Relaxed structures from a DFT study of Zn(C2H5) adsorbed on Co(0001)

They can include metastable forms and reference structures, such as a clean host or a free molecule. Learned potentials proposed many of the starting structures, and made any amorphous part.

A slab (C2Co64H5Zn, net moment 103.6 μB), relaxed in rev-vdW-DF2 with the first 32 atoms held:
72
Lattice="9.913 0 0 -4.9565 8.5849 0 0 0 25" pbc="T T F"
Co 0 1.431 6
Co 2.478 1.431 6
Co 4.957 1.431 6
Co 7.435 1.431 6
Co -1.239 3.577 6
Co 1.239 3.577 6
Co 3.717 3.577 6
Co 6.196 3.577 6
Co -2.478 5.723 6
Co 0 5.723 6
Co 2.478 5.723 6
Co 4.957 5.723 6
Co -3.717 7.87 6
Co -1.239 7.87 6
Co 1.239 7.87 6
Co 3.717 7.87 6
Co 1.239 0.715 8.001
Co 3.717 0.715 8.001
Co 6.196 0.715 8.001
Co 8.674 0.715 8.001
Co 0 2.862 8.001
Co 2.478 2.862 8.001
Co 4.957 2.862 8.001
Co 7.435 2.862 8.001
Co -1.239 5.008 8.001
Co 1.239 5.008 8.001
Co 3.717 5.008 8.001
Co 6.196 5.008 8.001
Co -2.478 7.154 8.001
Co 0 7.154 8.001
Co 2.478 7.154 8.001
Co 4.957 7.154 8.001
Co 0.01 1.423 10.036
Co 2.487 1.424 10.042
Co 4.966 1.424 10.043
Co 7.442 1.425 10.038
Co -1.232 3.574 10.036
Co 1.251 3.574 10.036
Co 3.726 3.571 10.043
Co 6.202 3.574 10.038
Co -2.468 5.719 10.042
Co 0.008 5.719 10.043
Co 2.486 5.719 10.043
Co 4.966 5.719 10.043
Co -3.707 7.865 10.043
Co -1.23 7.864 10.042
Co 1.247 7.865 10.044
Co 3.726 7.862 10.038
Co 1.236 0.717 11.99
Co 3.723 0.713 11.982
Co 6.211 0.717 11.994
Co 8.677 0.71 11.986
Co 0.01 2.862 11.974
Co 2.48 2.858 11.986
Co 4.967 2.858 11.986
Co 7.439 2.858 11.987
Co -1.233 4.995 11.99
Co 1.243 5.002 11.986
Co 3.723 5.005 11.986
Co 6.204 5 11.985
Co -2.473 7.15 11.982
Co 0.007 7.15 11.983
Co 2.486 7.155 11.986
Co 4.96 7.156 11.985
Zn -1.222 2.137 14.076
H 1.283 2.486 15.861
H 0.442 4.045 15.859
C -0.897 2.316 16.015
C 0.426 3.03 16.286
H 9.003 1.298 16.435
H 8.158 2.865 16.431
H 0.61 3.131 17.37

A slab (C2Co64H5Zn, net moment 103.6 μB), relaxed in rev-vdW-DF2 with the first 32 atoms held:
72
Lattice="9.913 0 0 -4.9565 8.5849 0 0 0 25" pbc="T T F"
Co 0 1.431 6
Co 2.478 1.431 6
Co 4.957 1.431 6
Co 7.435 1.431 6
Co -1.239 3.577 6
Co 1.239 3.577 6
Co 3.717 3.577 6
Co 6.196 3.577 6
Co -2.478 5.723 6
Co 0 5.723 6
Co 2.478 5.723 6
Co 4.957 5.723 6
Co -3.717 7.87 6
Co -1.239 7.87 6
Co 1.239 7.87 6
Co 3.717 7.87 6
Co 1.239 0.715 8.001
Co 3.717 0.715 8.001
Co 6.196 0.715 8.001
Co 8.674 0.715 8.001
Co 0 2.862 8.001
Co 2.478 2.862 8.001
Co 4.957 2.862 8.001
Co 7.435 2.862 8.001
Co -1.239 5.008 8.001
Co 1.239 5.008 8.001
Co 3.717 5.008 8.001
Co 6.196 5.008 8.001
Co -2.478 7.154 8.001
Co 0 7.154 8.001
Co 2.478 7.154 8.001
Co 4.957 7.154 8.001
Co 0.007 1.426 10.037
Co 2.491 1.428 10.036
Co 4.965 1.425 10.041
Co 7.441 1.427 10.039
Co -1.234 3.574 10.038
Co 1.25 3.574 10.037
Co 3.725 3.572 10.047
Co 6.205 3.572 10.048
Co -2.469 5.718 10.041
Co 0.009 5.718 10.041
Co 2.486 5.718 10.042
Co 4.965 5.72 10.047
Co -3.708 7.86 10.036
Co -1.23 7.864 10.041
Co 1.248 7.864 10.041
Co 3.726 7.862 10.038
Co 1.248 0.71 11.973
Co 3.718 0.712 11.983
Co 6.207 0.713 11.983
Co 8.677 0.712 11.986
Co 0.005 2.861 11.985
Co 2.476 2.854 11.994
Co 4.962 2.857 11.987
Co 7.449 2.853 11.997
Co -1.232 4.999 11.983
Co 1.243 4.999 11.983
Co 3.722 5.005 11.987
Co 6.202 5.005 11.987
Co -2.475 7.155 11.982
Co 0.006 7.151 11.981
Co 2.488 7.156 11.983
Co 4.962 7.16 11.994
Zn 0 1.427 14.076
H 2.53 1.315 15.856
H -3.121 8.27 15.862
C 0.344 1.284 16.015
C 1.728 0.695 16.285
H 9.453 0.66 16.435
H 0.238 2.298 16.431
H 1.922 0.616 17.369

A slab (C2Co64H5Zn, net moment 103.6 μB), relaxed in rev-vdW-DF2 with the first 32 atoms held:
72
Lattice="9.913 0 0 -4.9565 8.5849 0 0 0 25" pbc="T T F"
Co 0 1.431 6
Co 2.478 1.431 6
Co 4.957 1.431 6
Co 7.435 1.431 6
Co -1.239 3.577 6
Co 1.239 3.577 6
Co 3.717 3.577 6
Co 6.196 3.577 6
Co -2.478 5.723 6
Co 0 5.723 6
Co 2.478 5.723 6
Co 4.957 5.723 6
Co -3.717 7.87 6
Co -1.239 7.87 6
Co 1.239 7.87 6
Co 3.717 7.87 6
Co 1.239 0.715 8.001
Co 3.717 0.715 8.001
Co 6.196 0.715 8.001
Co 8.674 0.715 8.001
Co 0 2.862 8.001
Co 2.478 2.862 8.001
Co 4.957 2.862 8.001
Co 7.435 2.862 8.001
Co -1.239 5.008 8.001
Co 1.239 5.008 8.001
Co 3.717 5.008 8.001
Co 6.196 5.008 8.001
Co -2.478 7.154 8.001
Co 0 7.154 8.001
Co 2.478 7.154 8.001
Co 4.957 7.154 8.001
Co 0.009 1.425 10.041
Co 2.484 1.427 10.038
Co 4.964 1.425 10.037
Co 7.447 1.427 10.037
Co -1.232 3.572 10.047
Co 1.248 3.572 10.047
Co 3.722 3.574 10.037
Co 6.207 3.574 10.037
Co -2.47 5.718 10.042
Co 0.008 5.72 10.047
Co 2.487 5.718 10.041
Co 4.966 5.718 10.041
Co -3.708 7.864 10.042
Co -1.231 7.862 10.039
Co 1.248 7.86 10.038
Co 3.726 7.864 10.041
Co 1.251 0.713 11.983
Co 3.722 0.711 11.988
Co 6.202 0.71 11.978
Co 8.674 0.713 11.983
Co 0.006 2.857 11.987
Co 2.492 2.853 11.996
Co 4.961 2.862 11.977
Co 7.433 2.854 11.993
Co -1.235 5.005 11.988
Co 1.246 5.005 11.987
Co 3.725 5 11.982
Co 6.2 5 11.983
Co -2.469 7.156 11.984
Co 0.005 7.161 11.996
Co 2.481 7.155 11.982
Co 4.963 7.151 11.981
Zn 4.948 1.427 14.076
H 7.446 1.914 15.835
H 6.522 3.426 15.84
C 5.28 1.627 16.012
C 6.566 2.412 16.268
H 5.326 0.611 16.433
H 4.397 2.131 16.436
H 6.755 2.525 17.35

A slab (C2Co64H5Zn, net moment 103.6 μB), relaxed in rev-vdW-DF2 with the first 32 atoms held:
72
Lattice="9.913 0 0 -4.9565 8.5849 0 0 0 25" pbc="T T F"
Co 0 1.431 6
Co 2.478 1.431 6
Co 4.957 1.431 6
Co 7.435 1.431 6
Co -1.239 3.577 6
Co 1.239 3.577 6
Co 3.717 3.577 6
Co 6.196 3.577 6
Co -2.478 5.723 6
Co 0 5.723 6
Co 2.478 5.723 6
Co 4.957 5.723 6
Co -3.717 7.87 6
Co -1.239 7.87 6
Co 1.239 7.87 6
Co 3.717 7.87 6
Co 1.239 0.715 8.001
Co 3.717 0.715 8.001
Co 6.196 0.715 8.001
Co 8.674 0.715 8.001
Co 0 2.862 8.001
Co 2.478 2.862 8.001
Co 4.957 2.862 8.001
Co 7.435 2.862 8.001
Co -1.239 5.008 8.001
Co 1.239 5.008 8.001
Co 3.717 5.008 8.001
Co 6.196 5.008 8.001
Co -2.478 7.154 8.001
Co 0 7.154 8.001
Co 2.478 7.154 8.001
Co 4.957 7.154 8.001
Co 0.009 1.422 10.039
Co 2.487 1.423 10.039
Co 4.965 1.426 10.041
Co 7.444 1.426 10.041
Co -1.233 3.573 10.037
Co 1.248 3.571 10.037
Co 3.729 3.573 10.038
Co 6.204 3.572 10.041
Co -2.469 5.718 10.047
Co 0.005 5.721 10.036
Co 2.491 5.721 10.036
Co 4.964 5.718 10.047
Co -3.709 7.866 10.047
Co -1.23 7.865 10.041
Co 1.248 7.864 10.041
Co 3.726 7.865 10.042
Co 1.245 0.722 11.998
Co 3.72 0.717 11.983
Co 6.202 0.712 11.982
Co 8.683 0.716 11.983
Co 0.005 2.855 11.983
Co 2.484 2.857 11.986
Co 4.956 2.859 11.983
Co 7.446 2.86 11.983
Co -1.226 5 11.992
Co 1.247 5.01 11.973
Co 3.715 5 11.995
Co 6.201 5.003 11.987
Co 0.008 7.146 11.983
Co 2.482 7.147 11.983
Co -2.471 7.152 11.987
Co 4.961 7.151 11.988
Zn 1.252 3.578 14.076
H -0.66 5.255 15.837
H 0.901 6.092 15.849
C 1.065 3.912 16.013
C 0.351 5.238 16.273
H 0.512 3.057 16.431
H 2.08 3.9 16.437
H 0.241 5.426 17.355

A slab (C2Co64H5Zn, net moment 103.6 μB), relaxed in rev-vdW-DF2 with the first 32 atoms held:
72
Lattice="9.913 0 0 -4.9565 8.5849 0 0 0 25" pbc="T T F"
Co 0 1.431 6
Co 2.478 1.431 6
Co 4.957 1.431 6
Co 7.435 1.431 6
Co -1.239 3.577 6
Co 1.239 3.577 6
Co 3.717 3.577 6
Co 6.196 3.577 6
Co -2.478 5.723 6
Co 0 5.723 6
Co 2.478 5.723 6
Co 4.957 5.723 6
Co -3.717 7.87 6
Co -1.239 7.87 6
Co 1.239 7.87 6
Co 3.717 7.87 6
Co 1.239 0.715 8.001
Co 3.717 0.715 8.001
Co 6.196 0.715 8.001
Co 8.674 0.715 8.001
Co 0 2.862 8.001
Co 2.478 2.862 8.001
Co 4.957 2.862 8.001
Co 7.435 2.862 8.001
Co -1.239 5.008 8.001
Co 1.239 5.008 8.001
Co 3.717 5.008 8.001
Co 6.196 5.008 8.001
Co -2.478 7.154 8.001
Co 0 7.154 8.001
Co 2.478 7.154 8.001
Co 4.957 7.154 8.001
Co 0.009 1.422 10.038
Co 2.487 1.426 10.041
Co 4.966 1.426 10.042
Co 7.443 1.423 10.039
Co -1.232 3.571 10.037
Co 1.251 3.573 10.037
Co 3.726 3.572 10.041
Co 6.202 3.573 10.038
Co -2.473 5.721 10.037
Co 0.012 5.721 10.036
Co 2.486 5.718 10.047
Co 4.966 5.718 10.047
Co -3.709 7.865 10.041
Co -1.23 7.864 10.041
Co 1.248 7.865 10.042
Co 3.726 7.866 10.047
Co 1.242 0.716 11.982
Co 3.724 0.712 11.982
Co 6.205 0.717 11.984
Co 8.679 0.722 11.997
Co 0.006 2.856 11.98
Co 2.479 2.859 11.982
Co 4.969 2.859 11.983
Co 7.439 2.856 11.988
Co -1.234 5.009 11.975
Co 1.237 5 11.993
Co 3.723 5.003 11.987
Co 6.21 4.999 11.995
Co -2.471 7.146 11.982
Co 0.004 7.146 11.983
Co 2.483 7.151 11.988
Co 4.963 7.151 11.987
Zn -1.247 3.578 14.076
H 1.086 4.614 15.819
H -0.154 5.88 15.832
C -0.959 3.849 16.01
C 0.119 4.902 16.259
H -0.684 2.869 16.431
H -1.93 4.142 16.439
H 0.286 5.054 17.339
